Relaxed structures: In0.4375Ga0.5625As/Al0.4375Ga0.5625As on GaAs(110)

Each layer is strained to the substrate's lattice, and an alloy is one quasirandom cell.

A superlattice of the two layers (Al14As64Ga36In14), relaxed in r2SCAN:
128
Lattice="7.9917 0 0 0 11.302 0 0 0 32.914" pbc="T T T"
As 2.081 4.165 0.984
As 5.996 9.722 1
As 1.997 9.759 0.994
In 4.014 0.04 1.051
In 7.975 0.041 1.066
As 5.914 4.088 1.109
Ga 4.019 5.598 1.072
In 7.97 5.649 1.061
Ga 5.979 2.836 3.249
As 3.995 6.811 3.226
In 2.028 8.465 3.235
As 4.09 1.355 3.302
As 7.895 1.376 3.302
In 2.008 2.867 3.252
As 0.003 6.906 3.334
In 5.966 8.462 3.274
As 5.991 4.176 5.319
As 2.007 10.043 5.298
Ga 4.027 0.065 5.357
Ga 7.952 0.056 5.359
As 1.995 4.291 5.431
Ga 4.03 5.595 5.352
Ga 7.952 5.597 5.362
As 5.974 9.928 5.439
As 0.001 1.488 7.342
As 3.994 1.471 7.335
As 7.895 7.016 7.323
Ga 5.983 2.845 7.384
Ga 2.008 2.854 7.382
As 4.1 6.923 7.414
Ga 5.972 8.443 7.381
In 2.028 8.464 7.359
As 2.082 4.159 9.435
As 5.993 9.71 9.442
In 4.033 0.058 9.527
In 7.951 0.058 9.521
As 5.923 4.051 9.541
Ga 4.04 5.564 9.492
In 7.961 5.629 9.526
As 1.996 9.823 9.546
As 4 6.792 11.641
Ga 5.981 2.844 11.703
In 2.011 2.872 11.711
In 2.032 8.449 11.723
In 5.966 8.453 11.717
As 4.097 1.366 11.784
As 7.892 1.392 11.76
As 0.002 6.892 11.802
Ga 4.03 0.073 13.842
Ga 7.951 0.069 13.812
As 5.994 4.169 13.773
Ga 4.032 5.597 13.779
Ga 7.953 5.6 13.845
As 2.002 10.056 13.757
As 1.997 4.279 13.903
As 5.983 9.93 13.875
Ga 5.992 2.831 15.832
As 4.088 6.998 15.792
As 7.894 7 15.839
In 1.996 8.51 15.833
Ga 5.99 8.492 15.849
As 0 1.428 15.851
As 3.994 1.436 15.867
Ga 1.998 2.84 15.864
Ga 4.011 5.645 17.842
Al 4.012 0.037 17.88
Al 7.972 0.037 17.873
As 5.998 4.227 17.858
As 1.994 4.256 17.864
Al 7.978 5.652 17.867
As 5.991 9.904 17.858
As 1.997 9.985 17.975
As 3.995 7.081 19.845
As 4 1.445 19.878
As 7.987 1.445 19.874
Al 1.999 2.853 19.871
Ga 5.992 2.852 19.885
As 0 7.085 19.856
Al 1.998 8.497 19.899
Al 5.993 8.493 19.861
Ga 3.997 0.027 21.874
Ga 7.99 0.027 21.875
As 1.998 4.267 21.867
As 5.994 4.273 21.876
Ga 0 5.682 21.869
Ga 3.996 5.681 21.868
As 2 9.908 21.895
As 5.992 9.908 21.865
As 3.996 1.441 23.868
As 7.991 1.441 23.874
Ga 1.999 2.858 23.867
Ga 5.992 2.857 23.875
As 0.001 7.092 23.869
As 3.993 7.089 23.877
Al 1.997 8.506 23.891
Ga 5.992 8.501 23.87
Al 3.999 0.026 25.862
Al 7.989 0.025 25.871
As 1.994 4.263 25.873
As 5.997 4.261 25.886
Ga 3.998 5.674 25.885
Al 7.99 5.677 25.864
As 1.999 9.92 25.886
As 5.993 9.916 25.872
As 0.002 1.428 27.875
As 3.995 1.438 27.856
Al 1.998 2.846 27.87
Ga 5.995 2.846 27.893
As 0 7.099 27.853
As 3.996 7.099 27.891
Al 1.997 8.507 27.884
Al 5.995 8.504 27.874
Ga 3.998 0.021 29.848
Ga 7.991 5.677 29.845
Ga 0 0.019 29.886
As 1.998 4.279 29.85
As 5.995 4.278 29.886
Ga 3.998 5.676 29.892
As 2.008 9.903 29.896
As 5.987 9.908 29.884
As 0.002 1.502 31.829
As 3.998 1.475 31.796
Ga 2.013 2.87 31.838
As 0.001 7.107 31.811
Ga 5.982 2.867 31.888
As 4.002 7.017 31.947
Ga 5.975 8.45 31.855
Al 2.021 8.458 31.876
